Relaxed crystal structures

LaAs5 (P21/m), relaxed in r2SCAN:
{"group": "P2_1/m", "cell": {"a": 4.912, "b": 10.42, "c": 6.024, "beta": 108.12}, "sites": [["La", "2e", 0.1381, 0.25, 0.4177], ["As", "2e", 0.257, 0.25, 0.9402], ["As", "4f", 0.2788, 0.5562, 0.3909], ["As", "4f", 0.3577, 0.5937, 0.0133]]}

NaRuAs (P4/nmm), relaxed in r2SCAN:
{"group": "P4/nmm", "origin": 2, "cell": {"a": 4.12, "c": 6.715}, "sites": [["Na", "2c", 0.25, 0.25, 0.3453], ["Ru", "2a", 0.75, 0.25, 0], ["As", "2c", 0.25, 0.25, 0.8056]]}

AcAs5 (P21/m), relaxed in r2SCAN:
{"group": "P2_1/m", "cell": {"a": 4.988, "b": 10.548, "c": 6.167, "beta": 107.83}, "sites": [["Ac", "2e", 0.1368, 0.25, 0.4185], ["As", "2e", 0.2682, 0.25, 0.9443], ["As", "4f", 0.2846, 0.5563, 0.3889], ["As", "4f", 0.3595, 0.5922, 0.0183]]}
